Relaxed structures from a DFT study of the ligand transfer F* + SiCl4 → Cl* + SiFCl3, which hands Cl to a top Ga atom (originally bonded to 3 F and 2 O; already with 2 Cl in place of as many F) on fluorinated β-Ga2O3(010), with 11.6 F per nm²

They can include metastable forms and reference structures, such as a clean host or a free molecule. Learned potentials proposed many of the starting structures, and made any amorphous part.

A slab (Cl6F30Ga48O56Si), relaxed in r2SCAN+rVV10 with the first 48 atoms held:
141
Lattice="11.595 0 0 -2.9132 11.8541 0 0 0 27.5" pbc="T T F"
F 0.421 1.846 6.002
F 6.207 1.847 6.006
F 2.45 10.017 6.001
F 8.243 10.016 6
F 1.438 5.93 6.186
F 7.235 5.929 6.186
F 4.337 5.929 6.371
F 10.134 5.93 6.371
Ga 0.072 5.023 7.224
Ga 5.868 5.022 7.224
Ga 2.802 6.839 7.224
Ga 8.6 6.838 7.224
F 1.545 0.019 7.572
F 7.342 0.02 7.572
Ga 1.18 1.976 7.566
Ga 6.975 1.976 7.567
O 1.456 3.825 7.609
F 4.438 3.794 7.647
O 7.253 3.825 7.608
F 10.237 3.793 7.646
O 1.418 8.035 7.608
O 7.216 8.034 7.609
F -1.565 8.067 7.646
F 4.232 8.066 7.645
Ga 1.692 9.885 7.566
Ga 7.489 9.884 7.566
F 1.327 11.842 7.574
F 7.126 11.844 7.573
O 0.003 5.939 8.832
O 2.871 5.923 8.832
O 5.801 5.938 8.832
O 8.669 5.922 8.832
O 2.711 2.022 8.922
O 8.508 2.022 8.923
Ga 2.882 4.02 8.894
Ga 8.68 4.019 8.893
Ga -0.009 7.841 8.893
Ga 5.79 7.84 8.894
O 0.161 9.838 8.921
O 5.959 9.839 8.92
Ga 4.268 1.071 9.055
Ga 10.066 1.071 9.054
O 0.104 1.823 9.086
O 5.9 1.823 9.087
O 2.77 10.037 9.085
O 8.567 10.038 9.085
Ga -1.396 10.79 9.053
Ga 4.402 10.79 9.053
Ga -0.035 4.85 10.321
Ga 5.76 4.847 10.322
Ga 2.908 7.013 10.321
Ga 8.711 7.01 10.324
O 4.154 3.967 10.374
O 9.955 3.968 10.374
O -1.281 7.895 10.373
O 4.515 7.89 10.376
O 1.538 3.847 10.471
O 7.332 3.845 10.471
O 1.339 8.02 10.473
O 7.135 8.009 10.468
O 4.263 0.069 10.599
O 10.061 0.057 10.58
Ga 1.345 1.856 10.56
Ga 7.138 1.853 10.56
Ga 1.532 10.011 10.565
Ga 7.33 10 10.556
O -1.393 11.799 10.59
O 4.41 11.795 10.591
Ga 2.981 4.076 11.894
Ga 8.779 4.076 11.891
O 0.063 5.877 11.859
O 5.858 5.862 11.867
O 2.811 5.994 11.864
O 8.612 5.988 11.864
Ga -0.108 7.795 11.895
Ga 5.692 7.775 11.89
O 2.785 2.074 11.996
O 8.588 2.081 11.979
O 0.088 9.793 11.991
O 5.881 9.773 11.982
Ga 10.16 1.081 12.115
O 5.975 1.936 12.084
O 0.17 1.961 12.075
O 2.695 9.925 12.088
O 8.505 9.9 12.071
Ga -1.488 10.785 12.139
Ga 4.311 10.78 12.14
Ga 4.361 1.076 12.157
O 4.219 4.081 13.355
O 10.02 4.107 13.369
Ga 5.846 4.838 13.396
Ga 0.055 4.862 13.387
Ga 2.816 7.019 13.387
Ga 8.632 7.003 13.399
O -1.345 7.777 13.356
O 4.454 7.754 13.371
O 1.614 3.919 13.521
O 7.41 3.899 13.522
O 7.064 7.938 13.511
O 1.26 7.962 13.527
Ga 7.225 9.946 13.536
O 1.449 0.006 13.647
Ga 1.437 1.916 13.557
Ga 7.256 1.898 13.554
Ga 1.426 9.961 13.576
O 7.203 11.851 13.599
O 4.319 0.018 13.686
O 4.362 11.847 13.65
F 5.697 2.118 14.781
O 8.664 2.109 14.85
F -0.102 2.161 14.806
F 2.995 9.744 14.789
F 8.753 9.703 14.797
O 2.835 2.124 14.873
Ga 3.15 3.966 14.899
Ga 8.928 3.958 14.879
F 2.839 5.904 14.859
F 5.901 5.935 14.867
F 8.567 5.903 14.865
F 0.049 5.976 14.851
Ga -0.285 7.925 14.908
Ga 5.558 7.874 14.874
O 5.845 9.718 14.853
O 0.003 9.771 14.866
Ga 10.059 0.926 15.206
Ga -1.458 10.913 15.248
Ga 4.233 0.974 15.28
Ga 4.511 10.918 15.252
F 8.561 11.847 16.065
F 4.229 4.036 16.291
F -1.359 7.795 16.297
F 5.904 11.833 16.278
F 9.653 4.103 16.465
F 4.834 7.748 16.463
Cl 5.911 0.018 16.703
Cl 2.683 0.034 16.904
Cl 1.216 4.304 17.009
Cl 1.676 7.698 16.95
Si 1.551 6.004 18.104
Cl 3.295 5.83 19.074
Cl -0.004 6.203 19.357

A slab (Cl6F30Ga48O56Si), relaxed in r2SCAN+rVV10 with the first 48 atoms held:
141
Lattice="11.595 0 0 -2.9132 11.8541 0 0 0 27.5" pbc="T T F"
F 0.421 1.846 6.002
F 6.207 1.847 6.006
F 2.45 10.017 6.001
F 8.243 10.016 6
F 1.438 5.93 6.186
F 7.235 5.929 6.186
F 4.337 5.929 6.371
F 10.134 5.93 6.371
Ga 0.072 5.023 7.224
Ga 5.868 5.022 7.224
Ga 2.802 6.839 7.224
Ga 8.6 6.838 7.224
F 1.545 0.019 7.572
F 7.342 0.02 7.572
Ga 1.18 1.976 7.566
Ga 6.975 1.976 7.567
O 1.456 3.825 7.609
F 4.438 3.794 7.647
O 7.253 3.825 7.608
F 10.237 3.793 7.646
O 1.418 8.035 7.608
O 7.216 8.034 7.609
F -1.565 8.067 7.646
F 4.232 8.066 7.645
Ga 1.692 9.885 7.566
Ga 7.489 9.884 7.566
F 1.327 11.842 7.574
F 7.126 11.844 7.573
O 0.003 5.939 8.832
O 2.871 5.923 8.832
O 5.801 5.938 8.832
O 8.669 5.922 8.832
O 2.711 2.022 8.922
O 8.508 2.022 8.923
Ga 2.882 4.02 8.894
Ga 8.68 4.019 8.893
Ga -0.009 7.841 8.893
Ga 5.79 7.84 8.894
O 0.161 9.838 8.921
O 5.959 9.839 8.92
Ga 4.268 1.071 9.055
Ga 10.066 1.071 9.054
O 0.104 1.823 9.086
O 5.9 1.823 9.087
O 2.77 10.037 9.085
O 8.567 10.038 9.085
Ga -1.396 10.79 9.053
Ga 4.402 10.79 9.053
Ga 5.76 4.847 10.323
Ga -0.035 4.85 10.322
Ga 2.908 7.013 10.321
Ga 8.711 7.01 10.323
O 4.154 3.967 10.375
O 9.955 3.968 10.374
O -1.281 7.895 10.371
O 4.515 7.89 10.375
O 1.538 3.847 10.471
O 7.333 3.845 10.47
O 1.339 8.02 10.474
O 7.135 8.01 10.468
O 4.264 0.069 10.599
O 10.061 0.057 10.58
Ga 1.345 1.856 10.559
Ga 7.138 1.853 10.56
Ga 1.533 10.011 10.566
Ga 7.33 10 10.556
O -1.392 11.799 10.59
O 4.409 11.795 10.591
Ga 2.981 4.076 11.896
Ga 8.781 4.076 11.891
O 0.063 5.877 11.86
O 5.858 5.862 11.868
O 2.81 5.993 11.864
O 8.613 5.988 11.863
Ga -0.108 7.796 11.894
Ga 5.693 7.775 11.89
O 2.787 2.074 11.995
O 8.589 2.082 11.98
O 0.089 9.792 11.992
O 5.881 9.774 11.981
Ga 10.161 1.081 12.115
O 5.976 1.936 12.084
O 0.17 1.96 12.075
O 2.695 9.925 12.09
O 8.505 9.901 12.07
Ga -1.487 10.785 12.138
Ga 4.312 10.781 12.14
Ga 4.362 1.076 12.157
O 4.218 4.084 13.359
O 10.019 4.108 13.371
Ga 5.845 4.84 13.399
Ga 0.055 4.861 13.387
Ga 2.815 7.018 13.387
Ga 8.631 7.005 13.397
O -1.346 7.78 13.352
O 4.453 7.755 13.369
O 1.613 3.918 13.518
O 7.409 3.9 13.524
O 7.063 7.94 13.508
O 1.26 7.961 13.532
Ga 7.225 9.946 13.536
O 1.45 0.006 13.647
Ga 1.438 1.915 13.556
Ga 7.256 1.898 13.556
Ga 1.428 9.962 13.579
O 7.202 11.851 13.599
O 4.321 0.018 13.687
O 4.361 11.847 13.651
F 5.7 2.119 14.783
O 8.665 2.11 14.849
F -0.103 2.159 14.802
F 2.995 9.74 14.793
F 8.753 9.704 14.795
O 2.837 2.124 14.871
Ga 3.148 3.968 14.905
Ga 8.924 3.96 14.88
F 2.832 5.904 14.856
F 5.902 5.941 14.868
F 8.567 5.907 14.863
F 0.042 5.975 14.854
Ga -0.287 7.927 14.902
Ga 5.554 7.876 14.873
O 5.846 9.719 14.852
O 0.004 9.772 14.868
Ga 10.059 0.925 15.206
Ga -1.458 10.914 15.249
Ga 4.235 0.974 15.281
Ga 4.51 10.916 15.253
F 8.561 11.848 16.065
F 4.231 4.044 16.293
F -1.362 7.801 16.29
F 5.903 11.833 16.278
F 9.631 4.111 16.474
F 4.815 7.759 16.456
Cl 5.909 0.018 16.704
Cl 2.681 0.038 16.905
Cl 1.2 4.198 16.953
Cl 1.656 7.595 17
Si 1.308 5.9 18.1
Cl -0.443 6.072 19.055
Cl 2.853 5.706 19.368

A slab (Cl6F30Ga48O56Si), relaxed in r2SCAN+rVV10 with the first 48 atoms held:
141
Lattice="11.595 0 0 -2.9132 11.8541 0 0 0 27.5" pbc="T T F"
F 0.421 1.846 6.002
F 6.207 1.847 6.006
F 2.45 10.017 6.001
F 8.243 10.016 6
F 1.438 5.93 6.186
F 7.235 5.929 6.186
F 4.337 5.929 6.371
F 10.134 5.93 6.371
Ga 0.072 5.023 7.224
Ga 5.868 5.022 7.224
Ga 2.802 6.839 7.224
Ga 8.6 6.838 7.224
F 1.545 0.019 7.572
F 7.342 0.02 7.572
Ga 1.18 1.976 7.566
Ga 6.975 1.976 7.567
O 1.456 3.825 7.609
F 4.438 3.794 7.647
O 7.253 3.825 7.608
F 10.237 3.793 7.646
O 1.418 8.035 7.608
O 7.216 8.034 7.609
F -1.565 8.067 7.646
F 4.232 8.066 7.645
Ga 1.692 9.885 7.566
Ga 7.489 9.884 7.566
F 1.327 11.842 7.574
F 7.126 11.844 7.573
O 0.003 5.939 8.832
O 2.871 5.923 8.832
O 5.801 5.938 8.832
O 8.669 5.922 8.832
O 2.711 2.022 8.922
O 8.508 2.022 8.923
Ga 2.882 4.02 8.894
Ga 8.68 4.019 8.893
Ga -0.009 7.841 8.893
Ga 5.79 7.84 8.894
O 0.161 9.838 8.921
O 5.959 9.839 8.92
Ga 4.268 1.071 9.055
Ga 10.066 1.071 9.054
O 0.104 1.823 9.086
O 5.9 1.823 9.087
O 2.77 10.037 9.085
O 8.567 10.038 9.085
Ga -1.396 10.79 9.053
Ga 4.402 10.79 9.053
Ga 5.763 4.848 10.322
Ga -0.035 4.852 10.325
Ga 2.907 7.013 10.322
Ga 8.708 7.011 10.322
O 4.157 3.968 10.373
O 9.956 3.969 10.371
O -1.283 7.893 10.374
O 4.514 7.89 10.373
O 1.538 3.849 10.47
O 7.333 3.845 10.47
O 1.338 8.019 10.472
O 7.133 8.011 10.468
O 4.263 0.071 10.6
O 10.061 0.056 10.581
Ga 1.345 1.855 10.557
Ga 7.137 1.853 10.563
Ga 1.531 10.012 10.563
Ga 7.329 10 10.558
O -1.393 11.798 10.59
O 4.41 11.795 10.592
Ga 2.982 4.078 11.887
Ga 8.781 4.073 11.887
O 0.067 5.879 11.863
O 5.86 5.864 11.867
O 2.809 5.993 11.864
O 8.607 5.986 11.861
Ga -0.11 7.792 11.892
Ga 5.688 7.777 11.888
O 2.788 2.081 11.99
O 8.587 2.082 11.984
O 0.085 9.784 11.984
O 5.88 9.772 11.986
Ga 10.159 1.079 12.118
O 5.974 1.944 12.087
O 0.17 1.958 12.069
O 2.696 9.927 12.083
O 8.504 9.892 12.075
Ga -1.488 10.779 12.135
Ga 4.312 10.785 12.144
Ga 4.362 1.08 12.157
O 4.22 4.109 13.364
O 10.022 4.116 13.353
Ga 0.053 4.875 13.403
Ga 5.856 4.852 13.402
Ga 2.812 7.009 13.395
Ga 8.619 6.985 13.401
O -1.35 7.748 13.368
O 4.449 7.748 13.362
O 1.609 3.918 13.522
O 7.415 3.909 13.529
O 7.058 7.929 13.518
O 1.26 7.964 13.529
Ga 7.229 9.942 13.543
Ga 1.432 1.905 13.55
Ga 7.25 1.907 13.566
Ga 1.433 9.968 13.573
O 7.2 11.848 13.602
O -1.471 11.852 13.64
O 4.322 0.021 13.682
O 7.274 0 13.654
F -0.1 2.145 14.785
O 2.84 2.118 14.844
F 5.673 2.135 14.781
F 3 9.738 14.77
F 8.768 9.675 14.808
O -0.002 9.776 14.837
O 8.662 2.118 14.858
Ga 3.116 3.97 14.862
Ga 8.961 3.96 14.885
F 2.786 5.924 14.878
F 5.88 5.934 14.891
F 8.578 5.906 14.892
F 0.104 5.967 14.875
Ga -0.264 7.924 14.88
Ga 5.534 7.88 14.873
O 5.848 9.719 14.853
Ga 10.06 0.929 15.21
Ga -1.455 10.913 15.246
Ga 4.224 0.965 15.286
Ga 4.508 10.917 15.256
F 8.557 11.833 16.056
F 9.922 4.087 16.341
F 5.901 11.837 16.276
F 3.896 4.084 16.423
F -1.033 7.795 16.442
F 4.728 7.791 16.423
Cl 5.903 0.005 16.695
Cl 2.678 0.037 16.897
Cl 7.025 3.458 17.4
Cl 5.09 5.776 18.786
Si 5.837 3.927 18.99
Cl 4.374 2.527 19.121
Cl 6.976 3.824 20.657

A slab (Cl3F29Ga48O56), relaxed in r2SCAN+rVV10 with the first 48 atoms held:
136
Lattice="11.595 0 0 -2.9132 11.8541 0 0 0 27.5" pbc="T T F"
F 0.421 1.846 6.002
F 6.207 1.847 6.006
F 2.45 10.017 6.001
F 8.243 10.016 6
F 1.438 5.93 6.186
F 7.235 5.929 6.186
F 4.337 5.929 6.371
F 10.134 5.93 6.371
Ga 0.072 5.023 7.224
Ga 5.868 5.022 7.224
Ga 2.802 6.839 7.224
Ga 8.6 6.838 7.224
F 1.545 0.019 7.572
F 7.342 0.02 7.572
Ga 1.18 1.976 7.566
Ga 6.975 1.976 7.567
O 1.456 3.825 7.609
F 4.438 3.794 7.647
O 7.253 3.825 7.608
F 10.237 3.793 7.646
O 1.418 8.035 7.608
O 7.216 8.034 7.609
F -1.565 8.067 7.646
F 4.232 8.066 7.645
Ga 1.692 9.885 7.566
Ga 7.489 9.884 7.566
F 1.327 11.842 7.574
F 7.126 11.844 7.573
O 0.003 5.939 8.832
O 2.871 5.923 8.832
O 5.801 5.938 8.832
O 8.669 5.922 8.832
O 2.711 2.022 8.922
O 8.508 2.022 8.923
Ga 2.882 4.02 8.894
Ga 8.68 4.019 8.893
Ga -0.009 7.841 8.893
Ga 5.79 7.84 8.894
O 0.161 9.838 8.921
O 5.959 9.839 8.92
Ga 4.268 1.071 9.055
Ga 10.066 1.071 9.054
O 0.104 1.823 9.086
O 5.9 1.823 9.087
O 2.77 10.037 9.085
O 8.567 10.038 9.085
Ga -1.396 10.79 9.053
Ga 4.402 10.79 9.053
Ga -0.039 4.845 10.316
Ga 5.76 4.844 10.32
Ga 2.91 7.015 10.32
Ga 8.714 7.016 10.317
O 4.155 3.96 10.384
O 9.951 3.962 10.371
O -1.284 7.908 10.367
O 4.521 7.885 10.375
Ga 1.355 1.862 10.545
O 7.324 3.825 10.478
O 1.539 3.852 10.464
O 1.345 8.026 10.466
O 7.132 8.004 10.464
O 10.062 0.046 10.572
O 4.265 0.084 10.605
Ga 7.13 1.838 10.573
Ga 1.534 10.02 10.562
Ga 7.326 9.992 10.556
O -1.393 11.805 10.583
O 4.405 11.785 10.613
O 0.06 5.899 11.831
O 8.602 5.978 11.843
Ga 2.977 4.089 11.903
Ga 8.775 4.069 11.888
O 5.848 5.839 11.874
O 2.822 6.002 11.866
Ga -0.104 7.811 11.883
Ga 5.7 7.764 11.891
O 0.156 1.97 12.047
O 2.783 2.087 11.989
O 8.598 2.061 11.977
O 0.09 9.799 11.976
O 5.886 9.774 11.988
Ga 10.168 1.056 12.108
O 8.512 9.881 12.063
O 2.69 9.956 12.079
Ga -1.487 10.78 12.124
Ga 4.354 1.084 12.166
O 5.994 1.911 12.156
Ga 4.319 10.782 12.195
O 4.203 4.064 13.418
O 10.021 4.142 13.352
Ga 5.845 4.81 13.398
Ga 0.042 4.922 13.375
Ga 8.623 6.978 13.381
Ga 2.817 7.054 13.379
O -1.349 7.742 13.355
O 4.467 7.752 13.358
Ga 1.386 1.924 13.514
O 7.419 3.88 13.525
O 1.589 3.963 13.475
O 7.061 7.909 13.487
O 1.239 7.962 13.501
Ga 7.234 9.925 13.535
O 1.459 0.006 13.623
Ga 7.349 1.843 13.565
Ga 1.449 9.984 13.58
O 7.255 11.836 13.594
O 4.316 0.06 13.716
O 4.395 11.805 13.748
F 2.976 9.7 14.689
O 8.751 2.114 14.81
F -0.104 2.19 14.788
O 2.682 2.162 14.85
F 8.768 9.665 14.796
O -0.008 9.774 14.814
Ga 3.019 4.018 14.886
Ga 8.962 3.964 14.879
F 5.891 5.898 14.876
F 8.576 5.915 14.872
F 0.082 5.96 14.886
F 2.771 5.973 14.852
Ga -0.264 7.918 14.868
Ga 5.556 7.852 14.875
O 5.899 9.683 14.866
Ga 10.135 0.923 15.198
Ga -1.446 10.89 15.216
Ga 4 0.993 15.286
Ga 4.573 10.838 15.395
Cl 5.807 2.203 15.611
F 0.044 0.007 16.048
F 6.09 11.845 16.284
F 4.77 7.718 16.422
F -1.04 7.825 16.428
F 3.509 4.144 16.549
F 9.677 4.113 16.46
Cl -0.019 11.803 16.91
Cl 3.402 11.097 17.156
